Relaxed point defects in C5Be8Mg2 (I4/mmm)

Each is one defect in a periodic cell, named by the atoms that it adds and removes. Nearby atoms may have rearranged, and its site needn't be the most stable one. Unless it was free, the lattice is the bulk crystal's, which may come from another functional.

C in place of one Be atom (Be63C41Mg16, charge +1, atomic moments summing to 0.6 μB), loosely relaxed in r2SCAN:
120
Lattice="6.2125 -6.2125 0 6.2125 6.2125 0 4.6594 1.5531 11.881" pbc="T T T"
C 6.186 -3.11 0.004
C 9.287 -3.13 0.031
C 3.073 0.023 0.03
C 12.399 0.004 0.003
Be 4.594 -3.132 1.044
Be 10.807 0.026 1.043
Be 9.246 1.553 1.05
Be 7.707 -3.114 1.095
Be 6.178 -1.569 1.057
Be 9.293 -1.557 1.073
Be 3.079 -1.549 1.071
Be 1.495 0.008 1.092
Be 4.652 -0.018 1.082
Be 7.735 -0.011 1.07
Be 3.166 1.553 1.072
Be 6.195 1.553 1.073
Be 4.652 3.124 1.082
Be 7.735 3.117 1.067
Be 6.178 4.675 1.056
Be 6.102 -4.659 1.163
C 4.656 -1.569 2.149
C 10.868 -1.538 2.148
C 10.711 1.553 2.051
C 7.766 -1.56 2.154
C 4.643 1.552 2.172
C 7.708 1.552 2.157
C 7.766 4.665 2.153
C 7.637 -4.66 2.289
Be 6.233 -1.617 3.188
Be 9.35 -1.515 3.236
Be 7.758 -0.011 3.248
Be 10.878 0.083 3.15
Be 6.206 1.553 3.215
Be 9.302 1.553 3.194
Be 10.878 3.023 3.151
Be 7.758 3.117 3.247
Be 9.35 4.621 3.235
Be 6.233 4.723 3.187
Be 7.861 -3.068 3.258
Be 4.672 -0.029 3.259
Be 3.148 1.553 3.277
Be 4.672 3.135 3.259
Be 7.861 6.173 3.257
C 6.683 -4.661 3.593
C 6.275 -3.292 4.228
C 12.486 0.183 4.227
C 9.343 -3.095 4.346
C 3.129 -0.014 4.346
C 9.338 0.005 4.332
C 9.338 3.099 4.331
C 6.219 -0.064 4.358
C 6.218 3.168 4.358
Mg 10.86 1.552 5.037
Mg 4.648 -1.588 5.079
Mg 7.814 -1.542 5.114
Mg 10.861 -1.519 5.078
Mg 4.688 1.551 5.114
Mg 7.787 1.553 5.089
Mg 7.815 4.645 5.113
Mg 7.965 -4.66 5.249
Mg 9.368 -3.066 6.821
Mg 6.223 -0.02 6.781
Mg 9.335 0.015 6.789
Mg 12.438 0.027 6.815
Mg 6.222 3.126 6.786
Mg 9.334 3.09 6.79
Mg 12.437 3.078 6.811
Mg 9.364 6.172 6.82
C 7.77 -1.557 7.536
C 10.883 -1.539 7.535
C 4.667 1.554 7.533
C 7.769 1.554 7.531
C 10.876 1.552 7.545
C 13.991 1.552 7.547
C 10.883 4.645 7.532
C 7.771 4.662 7.537
Be 9.322 -4.66 8.621
Be 7.774 -3.106 8.634
Be 6.214 -1.559 8.623
Be 12.426 -1.55 8.631
Be 9.315 -1.542 8.633
Be 4.673 0.001 8.639
Be 7.762 0.004 8.627
Be 10.875 0.001 8.634
Be 13.986 -0.006 8.638
Be 6.214 1.554 8.618
Be 9.315 1.553 8.634
Be 12.423 1.551 8.644
Be 7.763 3.102 8.63
Be 10.876 3.101 8.633
Be 9.317 4.645 8.636
Be 10.884 -3.108 8.652
C 9.312 -3.104 9.722
C 6.198 0.007 9.719
C 9.302 0.006 9.728
C 12.413 -0.007 9.725
C 6.204 3.107 9.727
C 9.306 3.105 9.727
C 12.413 3.104 9.72
C 9.309 6.204 9.725
Be 10.851 -3.105 10.823
Be 12.399 -1.562 10.806
Be 9.293 -1.55 10.793
Be 7.733 0.002 10.789
Be 10.849 -0.003 10.79
Be 13.948 -0.004 10.793
Be 12.411 1.545 10.796
Be 15.509 1.55 10.789
Be 6.184 1.562 10.801
Be 9.305 1.559 10.801
Be 7.741 3.106 10.795
Be 10.859 3.104 10.792
Be 13.953 3.106 10.781
Be 9.308 4.651 10.802
Be 12.409 4.665 10.789
Be 10.851 6.213 10.789
C 10.848 1.55 11.879
C 13.936 1.536 11.854
C 10.848 4.661 11.879
C 13.934 4.676 11.853

Mg in place of one C atom (Be64C39Mg17, charge +2), loosely relaxed in r2SCAN:
120
Lattice="6.2125 -6.2125 0 6.2125 6.2125 0 4.6594 1.5531 11.881" pbc="T T T"
C 6.213 -0.001 0.018
Be 6.214 -4.663 0.979
Be 3.106 -1.559 1.042
Be 1.554 -0.001 0.971
Be 10.872 -0.001 0.976
Be 3.105 1.558 1.05
Be 9.318 1.559 1.05
Be 7.771 3.105 1.044
Be 6.214 4.661 0.968
Be 4.653 -3.104 1.051
Be 7.771 -3.104 1.055
Be 6.213 -1.552 1.076
Be 9.317 -1.558 1.053
Be 4.658 -0.002 1.07
Be 7.765 0 1.075
Be 6.214 1.553 1.073
Be 4.654 3.106 1.051
C 7.773 -4.656 2.088
C 10.862 -1.559 2.087
C 10.864 1.556 2.087
C 7.775 4.653 2.084
C 4.66 -1.556 2.167
C 7.764 -1.555 2.171
C 4.66 1.555 2.167
C 7.765 1.554 2.168
Be 6.212 -4.539 3.013
Be 1.678 -0.002 3.013
Be 10.744 -0.001 3.013
Be 6.213 4.531 3.001
Be 7.778 -3.11 3.238
Be 6.212 -1.559 3.224
Be 9.317 -1.575 3.227
Be 4.667 0 3.213
Be 7.758 0.001 3.215
Be 3.105 1.574 3.226
Be 6.212 1.561 3.223
Be 9.318 1.574 3.226
Be 4.644 3.11 3.236
Be 7.781 3.109 3.232
Be 10.859 3.103 3.236
Be 9.319 4.637 3.221
C 6.212 -3.21 4.314
C 9.318 -3.108 4.304
C 3.017 -0.001 4.342
C 9.41 -0.002 4.343
C 9.319 3.104 4.299
C 6.213 3.217 4.318
C 6.213 0.002 4.351
Mg 12.422 -0.019 4.547
Mg 4.653 -1.555 5.126
Mg 7.768 -1.553 5.128
Mg 4.652 1.551 5.128
Mg 7.775 1.553 5.128
Mg 7.896 -4.53 5.205
Mg 10.726 -1.687 5.212
Mg 10.734 1.685 5.207
Mg 7.915 4.521 5.208
Mg 6.217 -0.004 6.786
Mg 9.366 0.002 6.831
Mg 12.421 3.061 6.831
Mg 6.216 3.154 6.821
Mg 9.269 6.208 6.823
Mg 9.313 -3.105 6.915
Mg 9.323 3.105 6.921
Mg 12.421 0.006 7.03
C 7.766 -1.554 7.542
C 4.659 1.552 7.533
C 7.766 1.552 7.54
C 10.873 4.66 7.542
C 10.849 -1.579 7.616
C 10.847 1.58 7.625
C 14.001 1.579 7.616
C 7.788 4.636 7.616
Be 6.213 -1.552 8.621
Be 4.661 -0.001 8.613
Be 7.765 -0.002 8.627
Be 6.214 1.551 8.606
Be 9.32 -4.664 8.653
Be 7.763 -3.104 8.673
Be 10.875 -3.112 8.657
Be 9.317 -1.553 8.667
Be 12.424 -1.582 8.685
Be 10.845 -0.001 8.698
Be 14.004 -0.001 8.688
Be 9.317 1.551 8.675
Be 12.424 1.581 8.693
Be 7.763 3.103 8.67
Be 10.874 3.11 8.681
Be 9.319 4.662 8.666
C 9.317 -3.106 9.742
C 6.214 -0.001 9.707
C 9.31 -0.001 9.745
C 12.424 0 9.742
C 6.214 3.096 9.734
C 12.425 3.115 9.746
C 9.327 6.211 9.734
C 9.318 3.107 9.753
Be 6.215 1.55 10.748
Be 10.874 6.209 10.744
Be 10.87 -3.106 10.765
Be 9.316 -1.554 10.801
Be 12.426 -1.552 10.806
Be 7.766 -0.003 10.777
Be 10.87 -0.002 10.815
Be 13.976 -0.003 10.802
Be 9.315 1.554 10.811
Be 12.426 1.554 10.817
Be 15.531 1.553 10.767
Be 7.769 3.106 10.796
Be 10.87 3.108 10.81
Be 13.977 3.109 10.797
Be 9.32 4.655 10.8
Be 12.426 4.657 10.781
C 4.661 1.551 11.836
C 7.764 -1.553 11.871
C 10.873 -1.547 11.876
C 7.772 1.552 11.871
C 13.969 1.552 11.877
C 7.764 4.66 11.875
C 10.873 4.654 11.871

Mg in place of one C atom (Be64C39Mg17, charge +4), loosely relaxed in r2SCAN:
120
Lattice="6.2125 -6.2125 0 6.2125 6.2125 0 4.6594 1.5531 11.881" pbc="T T T"
Be 6.11 -4.61 1.127
Be 4.627 -3.062 1.077
Be 7.766 -2.969 1.139
Be 3.102 -1.543 1.083
Be 6.204 -1.505 1.135
Be 9.33 -1.506 1.135
Be 1.553 -0.057 1.113
Be 4.654 0.026 1.09
Be 7.766 0.033 1.103
Be 10.878 0.026 1.09
Be 3.211 1.601 1.125
Be 6.218 1.589 1.078
Be 9.314 1.588 1.074
Be 7.766 3.122 1.06
Be 4.694 3.15 1.08
Be 6.219 4.668 1.082
C 7.767 -4.619 2.052
C 4.65 -1.52 2.131
C 7.767 -1.513 2.148
C 10.883 -1.519 2.132
C 4.673 1.579 2.136
C 7.766 1.573 2.129
C 10.859 1.578 2.133
C 7.766 4.679 2.128
Be 4.659 0.015 3.244
Be 7.765 0.018 3.247
Be 10.874 0.019 3.248
Be 3.112 1.579 3.243
Be 6.216 1.57 3.24
Be 9.321 1.572 3.228
Be 12.414 1.579 3.244
Be 4.667 3.131 3.247
Be 7.765 3.124 3.232
Be 10.865 3.13 3.246
Be 6.212 4.686 3.238
Be 9.318 4.683 3.242
Be 7.767 6.225 3.25
Be 7.766 -3.074 3.264
Be 6.207 -1.53 3.262
Be 9.326 -1.528 3.262
C 6.216 -3.094 4.315
C 9.314 -3.09 4.315
C 3.097 0.03 4.308
C 6.208 0.01 4.326
C 9.325 0.014 4.327
C 12.434 0.035 4.309
C 6.214 3.128 4.323
C 9.319 3.126 4.32
Mg 7.762 -4.651 5.08
Mg 4.648 -1.543 5.075
Mg 7.766 -1.536 5.082
Mg 10.889 -1.525 5.074
Mg 4.643 1.551 5.059
Mg 7.79 1.552 5.054
Mg 10.869 1.566 5.065
Mg 7.761 4.683 5.07
Mg 6.214 3.003 6.64
Mg 9.303 -3.098 6.726
Mg 6.214 -0.003 6.721
Mg 9.302 0.012 6.72
Mg 12.432 0.052 6.749
Mg 9.339 3.12 6.723
Mg 12.426 3.15 6.735
Mg 9.335 6.221 6.721
C 7.775 -1.546 7.519
C 10.88 -1.535 7.519
C 4.651 1.564 7.5
C 7.777 1.567 7.5
C 7.76 4.673 7.521
C 10.867 4.667 7.519
C 13.968 1.55 7.564
C 10.887 1.55 7.561
Be 12.426 -1.704 8.322
Be 9.325 -4.639 8.593
Be 7.771 -3.09 8.612
Be 10.862 -3.111 8.563
Be 9.309 -1.552 8.593
Be 6.215 -1.536 8.588
Be 4.663 0.011 8.589
Be 7.766 0.013 8.587
Be 10.806 0.027 8.578
Be 14.048 0.025 8.58
Be 6.214 1.555 8.556
Be 9.315 1.573 8.592
Be 12.427 1.631 8.568
Be 7.778 3.102 8.565
Be 10.87 3.123 8.613
Be 9.33 4.66 8.593
C 9.315 -3.075 9.694
C 6.214 0.003 9.689
C 9.315 0.033 9.71
C 6.213 3.118 9.686
C 9.325 3.137 9.694
C 12.426 3.083 9.723
C 9.324 6.244 9.71
Mg 12.427 -1.107 10.5
Be 10.795 -3.044 10.688
Be 6.214 1.491 10.69
Be 7.843 3.169 10.688
Be 9.264 -1.555 10.774
Be 7.752 0.008 10.778
Be 12.426 1.647 10.839
Be 9.269 1.652 10.764
Be 15.584 1.651 10.765
Be 10.877 3.131 10.774
Be 13.975 3.132 10.773
Be 9.376 4.658 10.775
Be 12.426 4.673 10.784
Be 10.887 6.22 10.778
Be 10.554 0.102 10.943
Be 14.296 0.101 10.943
C 10.907 -4.587 11.841
C 7.733 1.627 11.84
Be 12.426 -3.043 11.851
C 7.758 -1.524 11.851
C 10.836 -1.509 11.873
C 14.017 -1.508 11.873
C 10.863 1.577 11.855
C 13.989 1.576 11.854
C 10.881 4.688 11.852

Mg in place of one C atom (Be64C39Mg17, charge -2), loosely relaxed in r2SCAN:
120
Lattice="6.2125 -6.2125 0 6.2125 6.2125 0 4.6594 1.5531 11.881" pbc="T T T"
Be 6.207 -4.658 1.079
Be 4.644 -3.112 1.06
Be 7.764 -3.112 1.067
Be 3.094 -1.561 1.055
Be 6.208 -1.562 1.082
Be 9.315 -1.562 1.067
Be 1.548 -0.001 1.06
Be 4.647 -0.002 1.072
Be 7.763 -0.002 1.073
Be 10.864 -0.002 1.071
Be 3.095 1.561 1.063
Be 6.208 1.562 1.078
Be 9.316 1.561 1.062
Be 4.646 3.114 1.059
Be 7.766 3.114 1.054
Be 6.207 4.657 1.071
C 7.782 -4.635 2.088
C 4.658 -1.552 2.107
C 7.754 -1.553 2.113
C 10.84 -1.579 2.086
C 4.657 1.55 2.106
C 7.755 1.551 2.107
C 10.84 1.577 2.085
C 7.783 4.632 2.085
Be 7.748 -3.082 3.222
Be 6.206 -1.518 3.232
Be 9.287 -1.547 3.209
Be 1.67 -0.001 3.177
Be 4.685 -0.001 3.229
Be 7.727 0 3.225
Be 10.749 0 3.191
Be 3.125 1.546 3.208
Be 6.207 1.517 3.228
Be 9.287 1.545 3.206
Be 12.416 1.668 3.192
Be 4.664 3.079 3.22
Be 7.748 3.081 3.216
Be 10.876 3.134 3.22
Be 6.206 4.544 3.187
Be 9.337 4.665 3.203
C 9.203 -0.001 4.249
C 9.312 -3.108 4.293
C 6.204 -2.993 4.281
C 3.214 -0.001 4.252
C 6.207 -0.001 4.313
C 6.207 2.993 4.277
C 9.313 3.105 4.289
Mg 12.428 -0.002 4.656
Mg 7.876 -4.55 5.129
Mg 10.751 -1.668 5.126
Mg 4.668 -1.531 5.091
Mg 7.747 -1.531 5.09
Mg 4.672 1.53 5.091
Mg 7.747 1.532 5.088
Mg 10.752 1.667 5.126
Mg 7.881 4.548 5.125
Mg 6.208 -0.001 6.794
Mg 9.394 0.002 6.78
Mg 12.42 3.037 6.776
Mg 6.209 3.176 6.774
Mg 9.242 6.212 6.782
Mg 9.318 -3.105 6.865
Mg 9.318 3.104 6.866
Mg 12.424 0 6.971
C 7.764 -1.556 7.565
C 4.651 1.555 7.562
C 7.763 1.556 7.563
C 10.864 4.657 7.565
C 10.839 -1.586 7.655
C 10.838 1.586 7.654
C 14.005 1.586 7.654
C 7.792 4.627 7.658
Be 6.208 -1.561 8.623
Be 4.649 0 8.628
Be 7.769 0 8.626
Be 6.207 1.558 8.62
Be 9.316 -4.657 8.673
Be 7.766 -3.107 8.679
Be 10.867 -3.11 8.678
Be 9.316 -1.558 8.671
Be 12.421 -1.584 8.688
Be 10.843 -0.001 8.698
Be 14.001 -0.001 8.695
Be 9.315 1.556 8.674
Be 12.421 1.582 8.688
Be 7.764 3.104 8.679
Be 10.866 3.106 8.681
Be 9.315 4.657 8.673
C 6.205 0 9.72
C 12.419 -0.001 9.748
C 9.314 -3.111 9.768
C 9.303 0 9.753
C 6.206 3.092 9.753
C 9.314 3.103 9.769
C 12.419 3.117 9.754
C 9.325 6.214 9.753
Be 10.863 -3.109 10.814
Be 9.313 -1.558 10.812
Be 12.419 -1.557 10.818
Be 7.756 -0.002 10.785
Be 10.865 -0.002 10.819
Be 13.975 -0.002 10.811
Be 6.206 1.551 10.795
Be 9.312 1.553 10.821
Be 12.42 1.554 10.821
Be 15.525 1.552 10.818
Be 7.759 3.105 10.807
Be 10.864 3.106 10.816
Be 13.974 3.106 10.807
Be 9.314 4.658 10.812
Be 12.42 4.661 10.793
Be 10.868 6.21 10.793
C 7.758 -1.551 11.852
C 10.869 -1.552 11.871
C 13.97 -1.552 11.858
C 13.97 1.55 11.872
C 7.758 1.551 11.867
C 10.868 1.55 11.879
C 10.868 4.661 11.865
C 10.868 7.763 11.876

Mg in place of one C atom (Be64C39Mg17, charge +1, atomic moments summing to 0.5 μB), relaxed in r2SCAN:
120
Lattice="6.2125 -6.2125 0 6.2125 6.2125 0 4.6594 1.5531 11.881" pbc="T T T"
C 6.214 -0.002 0.013
Be 6.214 -4.658 1.014
Be 3.105 -1.559 1.046
Be 1.551 -0.002 0.983
Be 10.875 -0.002 0.988
Be 7.773 3.107 1.047
Be 6.214 4.656 1.006
Be 4.652 -3.105 1.054
Be 7.772 -3.106 1.058
Be 9.319 -1.558 1.057
Be 6.214 -1.549 1.081
Be 4.652 -0.002 1.067
Be 7.771 -0.001 1.071
Be 3.105 1.558 1.053
Be 6.214 1.55 1.078
Be 9.319 1.558 1.053
Be 4.652 3.108 1.054
C 7.774 -4.647 2.091
C 10.862 -1.567 2.091
C 10.863 1.565 2.09
C 7.775 4.645 2.088
C 4.652 -1.545 2.151
C 7.772 -1.544 2.156
C 4.652 1.544 2.151
C 7.773 1.543 2.152
Be 1.658 -0.002 3.024
Be 10.765 0 3.025
Be 6.213 -4.516 3.085
Be 6.213 4.516 3.081
Be 7.769 -3.078 3.232
Be 9.33 -1.573 3.227
Be 6.212 -1.536 3.243
Be 4.658 0 3.206
Be 7.767 0 3.208
Be 6.212 1.536 3.242
Be 3.093 1.572 3.224
Be 9.33 1.572 3.224
Be 4.655 3.078 3.23
Be 7.77 3.077 3.226
Be 10.868 3.135 3.229
Be 9.306 4.639 3.22
C 6.212 -3.078 4.302
C 9.318 -3.107 4.299
C 3.014 -0.002 4.341
C 6.212 -0.001 4.348
C 9.411 0 4.343
C 6.212 3.078 4.301
C 9.319 3.105 4.295
Mg 12.424 -0.001 4.585
Mg 4.656 -1.545 5.118
Mg 7.766 -1.545 5.12
Mg 4.656 1.544 5.119
Mg 7.769 1.545 5.118
Mg 7.864 -4.497 5.182
Mg 10.77 -1.715 5.182
Mg 10.771 1.713 5.18
Mg 7.868 4.493 5.179
Mg 6.214 -0.003 6.792
Mg 9.386 0.002 6.803
Mg 6.213 3.134 6.82
Mg 12.422 3.079 6.827
Mg 9.25 6.208 6.796
Mg 9.317 -3.104 6.89
Mg 9.321 3.105 6.896
Mg 12.421 0.003 7.003
C 7.769 -1.552 7.546
C 4.655 1.551 7.539
C 7.769 1.551 7.545
C 10.868 4.66 7.545
C 10.851 -1.582 7.621
C 10.85 1.582 7.626
C 13.999 1.581 7.619
C 7.786 4.631 7.62
Be 9.318 -4.663 8.648
Be 6.212 -1.549 8.624
Be 4.654 -0.002 8.61
Be 7.771 -0.002 8.619
Be 6.212 1.547 8.612
Be 7.767 -3.105 8.67
Be 10.871 -3.11 8.661
Be 9.319 -1.553 8.661
Be 12.424 -1.585 8.68
Be 10.847 0 8.695
Be 14.003 -0.001 8.686
Be 9.319 1.551 8.666
Be 12.424 1.583 8.687
Be 7.766 3.104 8.669
Be 10.87 3.108 8.678
Be 9.318 4.66 8.661
C 9.318 -3.106 9.747
C 6.212 -0.002 9.71
C 9.311 -0.001 9.744
C 12.425 0 9.74
C 6.212 3.094 9.737
C 12.425 3.116 9.746
C 9.327 6.211 9.735
C 9.318 3.106 9.755
Be 10.87 -3.106 10.779
Be 9.318 -1.552 10.802
Be 12.426 -1.552 10.807
Be 7.764 -0.004 10.776
Be 10.87 -0.001 10.816
Be 13.979 -0.003 10.802
Be 6.213 1.549 10.757
Be 9.315 1.553 10.808
Be 12.427 1.554 10.814
Be 15.532 1.553 10.772
Be 7.766 3.105 10.796
Be 10.87 3.107 10.812
Be 13.98 3.109 10.797
Be 9.318 4.654 10.801
Be 12.426 4.657 10.784
Be 10.872 6.207 10.758
C 4.66 1.551 11.847
C 7.765 -1.553 11.865
C 10.874 -1.545 11.877
C 7.765 1.551 11.867
C 13.976 1.551 11.872
C 7.764 4.661 11.87
C 10.873 4.653 11.872

Mg in place of one C atom (Be64C39Mg17, charge +3, atomic moments summing to 0.5 μB), loosely relaxed in r2SCAN:
120
Lattice="6.2125 -6.2125 0 6.2125 6.2125 0 4.6594 1.5531 11.881" pbc="T T T"
C 9.344 0.046 0.002
C 6.185 0.051 0.007
Be 6.119 -4.608 1.124
Be 4.636 -3.061 1.075
Be 7.765 -2.955 1.128
Be 3.102 -1.539 1.083
Be 6.202 -1.494 1.13
Be 9.331 -1.495 1.132
Be 1.553 -0.042 1.103
Be 4.656 0.038 1.091
Be 10.876 0.034 1.093
Be 7.765 0.052 1.104
Be 3.2 1.605 1.123
Be 6.207 1.59 1.082
Be 9.325 1.588 1.077
Be 7.766 3.127 1.062
Be 4.685 3.153 1.079
Be 6.217 4.672 1.084
C 7.764 -4.615 2.058
C 4.651 -1.517 2.133
C 7.767 -1.504 2.149
C 10.881 -1.518 2.138
C 4.664 1.587 2.145
C 7.767 1.583 2.135
C 10.868 1.583 2.143
C 7.766 4.684 2.131
Be 4.656 0.018 3.248
Be 7.767 0.023 3.248
Be 3.109 1.581 3.242
Be 6.214 1.576 3.238
Be 9.324 1.577 3.23
Be 12.417 1.58 3.247
Be 7.767 3.123 3.238
Be 10.871 3.131 3.243
Be 6.211 4.683 3.246
Be 9.321 4.683 3.24
Be 7.765 -3.073 3.256
Be 6.207 -1.523 3.258
Be 9.324 -1.526 3.265
Be 10.878 0.018 3.252
Be 4.66 3.129 3.25
Be 7.764 6.222 3.25
C 6.219 -3.087 4.317
C 9.304 -3.093 4.314
C 3.094 0.028 4.309
C 6.21 0.016 4.325
C 9.326 0.019 4.328
C 12.434 0.031 4.316
C 6.21 3.121 4.321
C 9.331 3.123 4.318
Mg 7.757 -4.65 5.085
Mg 4.657 -1.54 5.077
Mg 7.763 -1.535 5.084
Mg 10.879 -1.541 5.092
Mg 4.643 1.55 5.066
Mg 7.787 1.556 5.062
Mg 10.877 1.566 5.071
Mg 7.765 4.664 5.085
Mg 6.218 3.021 6.648
Mg 9.307 -3.104 6.736
Mg 6.21 -0.002 6.732
Mg 9.307 0.005 6.728
Mg 9.333 3.107 6.731
Mg 9.333 6.22 6.728
Mg 12.431 0.056 6.751
Mg 12.426 3.127 6.757
C 7.764 -1.55 7.519
C 10.853 -1.562 7.466
C 7.772 1.548 7.503
C 4.656 1.552 7.504
C 7.794 4.646 7.461
C 10.875 4.662 7.518
C 10.885 1.547 7.558
C 13.969 1.548 7.558
Be 12.434 -1.655 8.305
Be 10.87 -3.111 8.549
Be 10.836 -0.019 8.544
Be 14.017 -0.027 8.542
Be 7.774 3.098 8.547
Be 9.316 -4.655 8.594
Be 7.763 -3.098 8.62
Be 9.306 -1.557 8.581
Be 6.213 -1.545 8.604
Be 4.664 0.008 8.591
Be 7.765 0.008 8.592
Be 6.214 1.556 8.566
Be 9.323 1.557 8.594
Be 12.426 1.595 8.601
Be 10.877 3.114 8.619
Be 9.335 4.654 8.58
C 9.314 -3.075 9.692
C 6.213 -0.007 9.695
C 9.328 0.03 9.711
C 6.215 3.096 9.696
C 9.326 3.137 9.693
C 12.425 3.092 9.726
C 9.311 6.24 9.71
Mg 12.425 -1.078 10.446
Be 10.795 -3.047 10.676
Be 6.213 1.491 10.689
Be 7.843 3.165 10.675
Be 9.282 -1.539 10.772
Be 7.755 0.004 10.779
Be 12.419 1.599 10.847
Be 9.271 1.651 10.769
Be 15.581 1.651 10.768
Be 10.881 3.134 10.782
Be 13.97 3.133 10.78
Be 9.36 4.671 10.772
Be 12.426 4.669 10.787
Be 10.883 6.217 10.781
Be 10.607 0.143 10.934
Be 14.254 0.135 10.939
C 10.901 -4.59 11.842
Be 12.425 -3.001 11.814
C 7.737 1.625 11.842
C 7.763 -1.519 11.858
C 10.85 -1.509 11.871
C 14.003 -1.506 11.871
C 10.876 4.694 11.86

Mg in place of one C atom (Be64C39Mg17, charge -1, atomic moments summing to 0.5 μB), loosely relaxed in r2SCAN:
120
Lattice="6.2125 -6.2125 0 6.2125 6.2125 0 4.6594 1.5531 11.881" pbc="T T T"
C 6.209 -0.002 0.004
Be 1.547 -0.001 1.033
Be 10.868 -0.002 1.041
Be 6.209 -4.657 1.065
Be 4.645 -3.11 1.061
Be 7.767 -3.11 1.065
Be 3.098 -1.56 1.055
Be 6.209 -1.556 1.086
Be 9.315 -1.56 1.067
Be 4.646 -0.002 1.073
Be 7.766 -0.002 1.076
Be 3.098 1.56 1.063
Be 6.209 1.556 1.081
Be 9.316 1.559 1.063
Be 4.646 3.113 1.06
Be 7.768 3.112 1.053
Be 6.209 4.656 1.057
C 7.779 -4.639 2.093
C 10.848 -1.575 2.093
C 4.65 -1.546 2.123
C 7.764 -1.546 2.128
C 4.649 1.545 2.122
C 7.764 1.544 2.123
C 10.847 1.574 2.091
C 7.78 4.636 2.089
Be 1.649 -0.002 3.116
Be 10.767 0.001 3.122
Be 6.206 -4.523 3.174
Be 7.751 -3.067 3.225
Be 9.308 -1.558 3.221
Be 6.206 -1.51 3.24
Be 4.659 0 3.225
Be 7.754 0 3.225
Be 6.207 1.509 3.237
Be 3.105 1.559 3.22
Be 9.307 1.558 3.218
Be 4.664 3.067 3.222
Be 7.751 3.066 3.218
Be 10.876 3.146 3.223
Be 6.21 4.523 3.17
Be 9.318 4.653 3.215
C 9.315 -3.106 4.297
C 6.206 -2.99 4.282
C 3.137 -0.001 4.298
C 6.207 -0.001 4.323
C 9.278 -0.001 4.299
C 6.208 2.989 4.279
C 9.314 3.105 4.293
Mg 12.422 -0.008 4.628
Mg 7.852 -4.51 5.144
Mg 10.779 -1.693 5.137
Mg 4.663 -1.536 5.101
Mg 7.749 -1.535 5.102
Mg 4.665 1.534 5.101
Mg 7.75 1.535 5.101
Mg 10.776 1.694 5.139
Mg 7.852 4.51 5.138
Mg 6.208 -0.001 6.798
Mg 9.391 0.002 6.782
Mg 12.418 3.057 6.799
Mg 6.207 3.156 6.795
Mg 9.236 6.211 6.779
Mg 9.314 -3.105 6.869
Mg 9.316 3.105 6.872
Mg 12.418 0.001 6.982
C 7.765 -1.553 7.56
C 10.84 -1.585 7.645
C 4.651 1.553 7.555
C 7.764 1.553 7.559
C 10.839 1.585 7.646
C 14 1.584 7.642
C 7.788 4.628 7.645
C 10.863 4.659 7.559
Be 6.207 -1.555 8.626
Be 4.646 -0.001 8.622
Be 7.769 -0.001 8.624
Be 6.207 1.553 8.621
Be 9.314 -4.66 8.662
Be 7.765 -3.107 8.675
Be 10.865 -3.109 8.674
Be 9.315 -1.556 8.668
Be 12.419 -1.584 8.685
Be 10.842 -0.001 8.697
Be 13.999 -0.001 8.692
Be 9.314 1.554 8.671
Be 12.42 1.582 8.688
Be 7.764 3.105 8.675
Be 10.863 3.106 8.681
Be 9.313 4.658 8.667
C 6.205 -0.001 9.719
C 12.419 0 9.747
C 6.206 3.092 9.749
C 9.324 6.212 9.748
C 9.314 -3.109 9.762
C 9.305 0 9.752
C 9.313 3.104 9.766
C 12.42 3.116 9.753
Be 10.864 -3.107 10.807
Be 9.313 -1.555 10.811
Be 12.42 -1.555 10.816
Be 7.757 -0.003 10.783
Be 10.865 -0.001 10.821
Be 13.976 -0.002 10.81
Be 6.207 1.55 10.784
Be 9.312 1.553 10.817
Be 12.421 1.554 10.82
Be 15.527 1.553 10.802
Be 7.76 3.104 10.805
Be 10.864 3.106 10.817
Be 13.976 3.107 10.805
Be 9.314 4.656 10.81
Be 12.42 4.659 10.792
Be 10.868 6.208 10.784
C 7.759 -1.552 11.858
C 13.972 -1.551 11.863
C 10.87 -1.549 11.876
C 4.655 1.551 11.869
C 7.757 1.551 11.868
C 13.973 1.55 11.873
C 10.868 4.658 11.871
